Relaxed structures from a DFT study of C2 adsorbed on N/Ti-terminated TiN(100)

They can include metastable forms and reference structures, such as a clean host or a free molecule. Learned potentials proposed many of the starting structures, and made any amorphous part.

A slab (C2N48Ti48), relaxed in rev-vdW-DF2 with the first 48 atoms held:
98
Lattice="10.7848 0 0 -4.148 9.9552 0 0 0 22.5" pbc="T T F"
N 0.01 0 6
Ti 2.084 0.415 6
N 4.158 0.83 6
Ti 6.232 1.244 6
N 8.306 1.659 6
Ti -0.405 2.074 6
N 1.669 2.489 6
Ti 3.743 2.904 6
N 5.817 3.318 6
Ti 7.891 3.733 6
N -0.82 4.148 6
Ti 1.254 4.563 6
N 3.328 4.978 6
Ti 5.402 5.392 6
N 7.476 5.807 6
Ti -1.234 6.222 6
N 0.84 6.637 6
Ti 2.914 7.052 6
N 4.988 7.466 6
Ti 7.062 7.881 6
N -1.649 8.296 6
Ti 0.425 8.711 6
N 2.499 9.126 6
Ti 4.573 9.54 6
Ti 0.01 0 8.115
N 2.084 0.415 8.115
Ti 4.158 0.83 8.115
N 6.232 1.244 8.115
Ti 8.306 1.659 8.115
N -0.405 2.074 8.115
Ti 1.669 2.489 8.115
N 3.743 2.904 8.115
Ti 5.817 3.318 8.115
N 7.891 3.733 8.115
Ti -0.82 4.148 8.115
N 1.254 4.563 8.115
Ti 3.328 4.978 8.115
N 5.402 5.392 8.115
Ti 7.476 5.807 8.115
N -1.234 6.222 8.115
Ti 0.84 6.637 8.115
N 2.914 7.052 8.115
Ti 4.988 7.466 8.115
N 7.062 7.881 8.115
Ti -1.649 8.296 8.115
N 0.425 8.711 8.115
Ti 2.499 9.126 8.115
N 4.573 9.54 8.115
Ti 2.062 0.41 10.233
N 4.151 0.828 10.242
Ti 6.229 1.243 10.22
N 8.306 1.653 10.245
Ti -0.401 2.052 10.233
Ti 3.743 2.903 10.227
N 5.816 3.328 10.246
Ti 7.892 3.734 10.214
N -0.818 4.141 10.242
Ti 1.254 4.562 10.227
Ti 5.396 5.432 10.227
N 7.477 5.809 10.24
Ti -1.235 6.219 10.22
N 0.849 6.639 10.246
Ti 2.953 7.061 10.227
Ti 7.025 7.892 10.217
N -1.655 8.294 10.245
Ti 0.426 8.712 10.214
N 2.501 9.127 10.24
Ti 4.596 9.511 10.217
N 1.668 2.487 10.254
N 3.329 4.979 10.251
N 4.988 7.466 10.27
N -4.139 9.954 10.271
Ti 4.156 0.828 12.235
Ti 8.3 1.667 12.234
Ti 5.817 3.311 12.235
Ti -0.821 4.145 12.235
Ti 3.338 4.992 12.249
Ti 7.479 5.804 12.23
Ti 0.833 6.634 12.235
Ti -1.64 8.293 12.234
Ti 2.495 9.127 12.23
Ti 1.667 2.485 12.252
N 7.112 7.838 12.252
N 4.514 9.57 12.252
N 2.083 0.408 12.397
N 6.226 1.249 12.378
N -0.41 2.07 12.397
N 3.744 2.908 12.384
N 7.888 3.731 12.377
N 1.258 4.565 12.384
N 5.406 5.402 12.376
N -1.228 6.218 12.378
N 2.921 7.058 12.376
N 0.424 8.707 12.377
Ti -4.144 9.946 12.423
Ti 5.012 7.503 12.658
C 5.982 8.958 14.287
C 5.301 7.936 14.616

A slab (C2N48Ti48), relaxed in rev-vdW-DF2 with the first 48 atoms held:
98
Lattice="10.7848 0 0 -4.148 9.9552 0 0 0 22.5" pbc="T T F"
N 0.01 0 6
Ti 2.084 0.415 6
N 4.158 0.83 6
Ti 6.232 1.244 6
N 8.306 1.659 6
Ti -0.405 2.074 6
N 1.669 2.489 6
Ti 3.743 2.904 6
N 5.817 3.318 6
Ti 7.891 3.733 6
N -0.82 4.148 6
Ti 1.254 4.563 6
N 3.328 4.978 6
Ti 5.402 5.392 6
N 7.476 5.807 6
Ti -1.234 6.222 6
N 0.84 6.637 6
Ti 2.914 7.052 6
N 4.988 7.466 6
Ti 7.062 7.881 6
N -1.649 8.296 6
Ti 0.425 8.711 6
N 2.499 9.126 6
Ti 4.573 9.54 6
Ti 0.01 0 8.115
N 2.084 0.415 8.115
Ti 4.158 0.83 8.115
N 6.232 1.244 8.115
Ti 8.306 1.659 8.115
N -0.405 2.074 8.115
Ti 1.669 2.489 8.115
N 3.743 2.904 8.115
Ti 5.817 3.318 8.115
N 7.891 3.733 8.115
Ti -0.82 4.148 8.115
N 1.254 4.563 8.115
Ti 3.328 4.978 8.115
N 5.402 5.392 8.115
Ti 7.476 5.807 8.115
N -1.234 6.222 8.115
Ti 0.84 6.637 8.115
N 2.914 7.052 8.115
Ti 4.988 7.466 8.115
N 7.062 7.881 8.115
Ti -1.649 8.296 8.115
N 0.425 8.711 8.115
Ti 2.499 9.126 8.115
N 4.573 9.54 8.115
N 0.011 0.005 10.235
Ti 2.081 0.408 10.205
N 4.158 0.828 10.236
Ti 6.235 1.254 10.219
N 8.306 1.661 10.24
Ti -0.411 2.072 10.209
N 1.665 2.485 10.235
Ti 3.746 2.921 10.221
Ti 7.874 3.737 10.235
N -0.821 4.145 10.237
Ti 1.259 4.565 10.205
Ti 5.396 5.385 10.203
N 7.478 5.808 10.24
Ti -1.232 6.226 10.223
N 0.842 6.639 10.241
Ti 2.926 7.027 10.233
N 4.99 7.466 10.245
Ti 7.062 7.882 10.23
N -1.643 8.299 10.235
Ti 0.427 8.707 10.206
N 2.499 9.123 10.239
Ti 4.577 9.542 10.224
N 5.816 3.321 10.264
N 3.328 4.978 10.291
Ti 0.026 0.018 12.23
Ti 4.142 0.815 12.223
Ti 8.322 1.652 12.237
Ti 1.666 2.46 12.225
Ti -0.801 4.13 12.229
Ti 7.614 5.846 12.225
Ti 0.825 6.658 12.237
Ti 4.983 7.595 12.236
Ti -1.635 8.319 12.23
Ti 2.48 9.141 12.23
N 3.723 2.865 12.31
Ti 5.821 3.207 12.281
N 2.084 0.413 12.375
N 6.226 1.242 12.398
N -0.408 2.075 12.379
N 7.892 3.745 12.39
N 1.237 4.554 12.39
Ti 3.174 4.931 12.371
N 5.508 5.455 12.434
N -1.208 6.231 12.398
N 2.922 7.056 12.367
N 7.072 7.889 12.388
N 0.43 8.712 12.379
N 4.571 9.559 12.398
C 5 5.137 13.639
C 4.154 4.781 14.529

A slab (C2N48Ti48), relaxed in rev-vdW-DF2 with the first 48 atoms held:
98
Lattice="10.7848 0 0 -4.148 9.9552 0 0 0 22.5" pbc="T T F"
N 0.01 0 6
Ti 2.084 0.415 6
N 4.158 0.83 6
Ti 6.232 1.244 6
N 8.306 1.659 6
Ti -0.405 2.074 6
N 1.669 2.489 6
Ti 3.743 2.904 6
N 5.817 3.318 6
Ti 7.891 3.733 6
N -0.82 4.148 6
Ti 1.254 4.563 6
N 3.328 4.978 6
Ti 5.402 5.392 6
N 7.476 5.807 6
Ti -1.234 6.222 6
N 0.84 6.637 6
Ti 2.914 7.052 6
N 4.988 7.466 6
Ti 7.062 7.881 6
N -1.649 8.296 6
Ti 0.425 8.711 6
N 2.499 9.126 6
Ti 4.573 9.54 6
Ti 0.01 0 8.115
N 2.084 0.415 8.115
Ti 4.158 0.83 8.115
N 6.232 1.244 8.115
Ti 8.306 1.659 8.115
N -0.405 2.074 8.115
Ti 1.669 2.489 8.115
N 3.743 2.904 8.115
Ti 5.817 3.318 8.115
N 7.891 3.733 8.115
Ti -0.82 4.148 8.115
N 1.254 4.563 8.115
Ti 3.328 4.978 8.115
N 5.402 5.392 8.115
Ti 7.476 5.807 8.115
N -1.234 6.222 8.115
Ti 0.84 6.637 8.115
N 2.914 7.052 8.115
Ti 4.988 7.466 8.115
N 7.062 7.881 8.115
Ti -1.649 8.296 8.115
N 0.425 8.711 8.115
Ti 2.499 9.126 8.115
N 4.573 9.54 8.115
Ti 2.083 0.414 10.229
N 4.156 0.829 10.244
Ti 6.22 1.268 10.235
N 8.302 1.658 10.241
Ti -0.408 2.069 10.224
N 1.668 2.488 10.24
Ti 3.749 2.912 10.205
Ti 7.886 3.73 10.207
N -0.818 4.15 10.238
Ti 1.273 4.559 10.236
Ti 5.399 5.377 10.219
N 7.481 5.811 10.235
Ti -1.227 6.224 10.208
N 0.84 6.634 10.24
Ti 2.91 7.042 10.219
N 4.988 7.469 10.236
Ti 7.065 7.888 10.205
N -1.65 8.291 10.235
Ti 0.42 8.708 10.225
N 2.498 9.128 10.239
Ti 4.571 9.546 10.206
N -4.144 9.952 10.234
N 5.817 3.319 10.289
N 3.33 4.975 10.265
Ti 4.162 0.699 12.234
Ti 8.319 1.64 12.238
Ti 1.532 2.449 12.226
Ti -0.838 4.165 12.23
Ti 7.48 5.835 12.224
Ti 0.825 6.641 12.238
Ti 5.004 7.482 12.222
Ti -1.665 8.276 12.23
Ti 2.517 9.11 12.23
Ti 6.632 9.931 12.23
Ti 3.332 5.088 12.288
N 5.426 5.435 12.303
N 2.073 0.404 12.387
N 6.22 1.242 12.373
N -0.432 2.064 12.398
N 3.641 2.832 12.435
Ti 5.965 3.368 12.365
N 7.906 3.742 12.391
N 1.254 4.549 12.391
N -1.231 6.22 12.379
N 2.92 7.052 12.398
N 7.062 7.883 12.374
N 0.427 8.69 12.398
N 4.567 9.539 12.38
C 4.13 3.189 13.637
C 4.948 3.599 14.53

A slab (C2N48Ti48), relaxed in rev-vdW-DF2 with the first 48 atoms held:
98
Lattice="10.7848 0 0 -4.148 9.9552 0 0 0 22.5" pbc="T T F"
N 0.01 0 6
Ti 2.084 0.415 6
N 4.158 0.83 6
Ti 6.232 1.244 6
N 8.306 1.659 6
Ti -0.405 2.074 6
N 1.669 2.489 6
Ti 3.743 2.904 6
N 5.817 3.318 6
Ti 7.891 3.733 6
N -0.82 4.148 6
Ti 1.254 4.563 6
N 3.328 4.978 6
Ti 5.402 5.392 6
N 7.476 5.807 6
Ti -1.234 6.222 6
N 0.84 6.637 6
Ti 2.914 7.052 6
N 4.988 7.466 6
Ti 7.062 7.881 6
N -1.649 8.296 6
Ti 0.425 8.711 6
N 2.499 9.126 6
Ti 4.573 9.54 6
Ti 0.01 0 8.115
N 2.084 0.415 8.115
Ti 4.158 0.83 8.115
N 6.232 1.244 8.115
Ti 8.306 1.659 8.115
N -0.405 2.074 8.115
Ti 1.669 2.489 8.115
N 3.743 2.904 8.115
Ti 5.817 3.318 8.115
N 7.891 3.733 8.115
Ti -0.82 4.148 8.115
N 1.254 4.563 8.115
Ti 3.328 4.978 8.115
N 5.402 5.392 8.115
Ti 7.476 5.807 8.115
N -1.234 6.222 8.115
Ti 0.84 6.637 8.115
N 2.914 7.052 8.115
Ti 4.988 7.466 8.115
N 7.062 7.881 8.115
Ti -1.649 8.296 8.115
N 0.425 8.711 8.115
Ti 2.499 9.126 8.115
N 4.573 9.54 8.115
Ti 2.09 0.412 10.22
Ti 6.23 1.25 10.203
N 8.304 1.655 10.247
Ti -0.413 2.067 10.22
N 1.671 2.49 10.237
Ti 3.767 2.902 10.221
Ti 7.872 3.724 10.232
N -0.822 4.147 10.238
Ti 1.252 4.565 10.206
N 3.324 4.977 10.237
Ti 5.401 5.387 10.204
N 7.479 5.809 10.24
Ti -1.23 6.224 10.208
N 0.838 6.634 10.236
Ti 2.911 7.054 10.221
N 4.992 7.465 10.236
Ti 7.067 7.882 10.211
N -1.649 8.294 10.239
Ti 0.426 8.718 10.236
N 2.501 9.126 10.239
Ti 4.567 9.546 10.227
N -4.134 9.952 10.236
N 4.16 0.831 10.259
N 5.815 3.319 10.292
Ti 8.428 1.668 12.242
Ti 1.644 2.505 12.226
Ti -0.817 4.163 12.228
Ti 3.297 4.985 12.23
Ti 7.501 5.82 12.232
Ti 0.824 6.618 12.231
Ti 5.014 7.456 12.228
Ti -1.649 8.278 12.234
Ti 2.527 8.988 12.225
Ti -4.113 9.939 12.23
Ti 4.047 0.814 12.27
N 3.712 2.914 12.315
N 2.082 0.414 12.398
N 6.276 1.136 12.436
N -0.394 2.077 12.396
Ti 5.784 3.48 12.376
N 7.898 3.735 12.364
N 1.249 4.562 12.376
N 5.402 5.413 12.389
N -1.234 6.221 12.38
N 2.917 7.027 12.396
N 7.067 7.881 12.379
N 0.433 8.706 12.395
N 4.577 9.533 12.384
C 6.025 1.669 13.647
C 5.736 2.546 14.53
